Relaxed crystal structures

Ca2CrReO6 (P21/c), relaxed in r2SCAN:
{"group": "P2_1/n", "cell": {"a": 5.358, "b": 5.499, "c": 7.594, "beta": 89.98}, "sites": [["Ca", "4e", 0.5113, 0.0473, 0.7502], ["Cr", "2a", 0, 0, 0], ["Re", "2d", 0, 0, 0.5], ["O", "4e", 0.9213, 0.0207, 0.2522], ["O", "4e", 0.2074, 0.7048, 0.0403], ["O", "4e", 0.2931, 0.2056, 0.0439]]}

Ca2MnReO6 (P21/c), relaxed in r2SCAN:
{"group": "P2_1/n", "cell": {"a": 5.409, "b": 5.595, "c": 7.723, "beta": 90.73}, "sites": [["Ca", "4e", 0.5117, 0.058, 0.745], ["Mn", "2a", 0, 0, 0], ["Re", "2d", 0, 0, 0.5], ["O", "4e", 0.9064, 0.0312, 0.2567], ["O", "4e", 0.2048, 0.6902, 0.0468], ["O", "4e", 0.3231, 0.2178, 0.0507]]}

Ca2ReTcO6 (P21/c), relaxed in r2SCAN:
{"group": "P2_1/n", "cell": {"a": 5.4, "b": 5.573, "c": 7.734, "beta": 90.03}, "sites": [["Ca", "4e", 0.5134, 0.0541, 0.7499], ["Tc", "2a", 0, 0, 0], ["Re", "2d", 0, 0, 0.5], ["O", "4e", 0.9067, 0.028, 0.2507], ["O", "4e", 0.2015, 0.7037, 0.0477], ["O", "4e", 0.3003, 0.2049, 0.0478]]}

Ca2VReO6 (P21/c), relaxed in r2SCAN:
{"group": "P2_1/n", "cell": {"a": 5.39, "b": 5.545, "c": 7.52, "beta": 89.98}, "sites": [["Ca", "4e", 0.5125, 0.0486, 0.7498], ["V", "2a", 0, 0, 0], ["Re", "2d", 0, 0, 0.5], ["O", "4e", 0.9268, 0.0168, 0.2455], ["O", "4e", 0.203, 0.7064, 0.0406], ["O", "4e", 0.2965, 0.2053, 0.0404]]}

Sr2CrReO6 (I4/m), relaxed in r2SCAN:
{"group": "I4/m", "cell": {"a": 5.518, "c": 7.815}, "sites": [["Sr", "4d", 0, 0.5, 0.25], ["Cr", "2a", 0, 0, 0], ["Re", "2b", 0, 0, 0.5], ["O", "4e", 0, 0, 0.2505], ["O", "8h", 0.2622, 0.2389, 0]]}

Mg2ReTcO6 (R3), relaxed in r2SCAN:
{"group": "R3", "cell": {"a": 5.148, "c": 13.878}, "sites": [["Mg", "3a", 0, 0, 0.297], ["Mg", "3a", 0, 0, 0.7974], ["Tc", "3a", 0, 0, 0.001], ["Re", "3a", 0, 0, 0.5009], ["O", "9b", 0.0381, 0.3517, 0.0756], ["O", "9b", 0.65, 0.963, 0.5751]]}

Mg2VReO6 (R3), relaxed in r2SCAN:
{"group": "R3", "cell": {"a": 5.093, "c": 13.701}, "sites": [["Mg", "3a", 0, 0, 0.297], ["Mg", "3a", 0, 0, 0.8003], ["V", "3a", 0, 0, 0.0063], ["Re", "3a", 0, 0, 0.503], ["O", "9b", 0.0408, 0.3446, 0.0775], ["O", "9b", 0.6498, 0.9566, 0.578]]}

Ni2MnReO6 (R3), relaxed in r2SCAN:
{"group": "R3", "cell": {"a": 5.045, "c": 13.617}, "sites": [["Ni", "3a", 0, 0, 0.352], ["Ni", "3a", 0, 0, 0.6402], ["Mn", "3a", 0, 0, 0.8409], ["Re", "3a", 0, 0, 0.1483], ["O", "9b", 0.3183, 1.0158, 0.2414], ["O", "9b", 0.6939, 0.9929, 0.748]]}

Mg2MnReO6 (R3), relaxed in r2SCAN:
{"group": "R3", "cell": {"a": 5.137, "c": 13.877}, "sites": [["Mg", "3a", 0, 0, 0.296], ["Mg", "3a", 0, 0, 0.7975], ["Mn", "3a", 0, 0, 0.0095], ["Re", "3a", 0, 0, 0.4999], ["O", "9b", 0.0437, 0.3723, 0.0733], ["O", "9b", 0.6642, 0.9691, 0.5671]]}

Sr2ReTcO6 (P21/c), relaxed in r2SCAN:
{"group": "P2_1/n", "cell": {"a": 5.622, "b": 5.586, "c": 7.914, "beta": 90.02}, "sites": [["Sr", "4e", 0.5024, 0.0149, 0.7499], ["Tc", "2a", 0, 0, 0], ["Re", "2d", 0, 0, 0.5], ["O", "4e", 0.9494, 0.0036, 0.2507], ["O", "4e", 0.2294, 0.7278, 0.0262], ["O", "4e", 0.2721, 0.2292, 0.0261]]}

Ni2VReO6 (R3), relaxed in r2SCAN:
{"group": "R3", "cell": {"a": 4.995, "c": 13.982}, "sites": [["Ni", "3a", 0, 0, 0.352], ["Ni", "3a", 0, 0, 0.6481], ["V", "3a", 0, 0, 0.8465], ["Re", "3a", 0, 0, 0.1537], ["O", "9b", 0.3144, 0.0067, 0.245], ["O", "9b", 0.6831, 0.9888, 0.7503]]}

Ca2ReTcO6 (P-1), relaxed in r2SCAN:
{"group": "P-1", "cell": {"a": 10.802, "b": 5.573, "c": 7.735, "alpha": 89.89, "beta": 90.01, "gamma": 90}, "sites": [["Tc", "1a", 0, 0, 0], ["Tc", "1b", 0, 0, 0.5], ["Re", "1d", 0.5, 0, 0], ["Re", "1f", 0.5, 0, 0.5], ["Tc", "2i", 0.25, 0.5006, 0.5004], ["Re", "2i", 0.2496, 0.5004, -0.0002], ["Ca", "2i", 0.255, 0.0539, 0.7487], ["Ca", "2i", 0.7585, 0.0543, 0.7488], ["Ca", "2i", 0.4937, 0.553, 0.749], ["Ca", "2i", 0.9932, 0.5552, 0.7486], ["O", "2i", 0.4532, 0.0271, 0.2502], ["O", "2i", 0.9534, 0.029, 0.2505], ["O", "2i", 0.2963, 0.5282, 0.2496], ["O", "2i", 0.7964, 0.527, 0.2496], ["O", "2i", 0.1004, 0.7037, 0.0473], ["O", "2i", 0.6006, 0.7039, 0.0469], ["O", "2i", 0.1501, 0.2035, 0.4522], ["O", "2i", 0.6488, 0.2047, 0.4515], ["O", "2i", 0.1505, 0.2038, 0.0465], ["O", "2i", 0.6494, 0.2049, 0.0476], ["O", "2i", 0.1, 0.7044, 0.4513], ["O", "2i", 0.6001, 0.7051, 0.452]]}

Mn2ReTcO6 (R3), relaxed in r2SCAN:
{"group": "R3", "cell": {"a": 5.281, "c": 13.683}, "sites": [["Mn", "3a", 0, 0, 0.292], ["Mn", "3a", 0, 0, 0.7922], ["Tc", "3a", 0, 0, 0.0077], ["Re", "3a", 0, 0, 0.5072], ["O", "9b", 0.0467, 0.3442, 0.0842], ["O", "9b", 0.6569, 0.9537, 0.5833]]}

Mn2FeReO6 (P21/c), relaxed in r2SCAN:
{"group": "P2_1/n", "cell": {"a": 5.17, "b": 5.329, "c": 7.574, "beta": 89.86}, "sites": [["Mn", "4e", 0.5088, 0.0527, 0.7498], ["Fe", "2a", 0, 0, 0], ["Re", "2d", 0, 0, 0.5], ["O", "4e", 0.8755, 0.0621, 0.2572], ["O", "4e", 0.188, 0.6839, 0.0617], ["O", "4e", 0.3232, 0.1922, 0.0673]]}
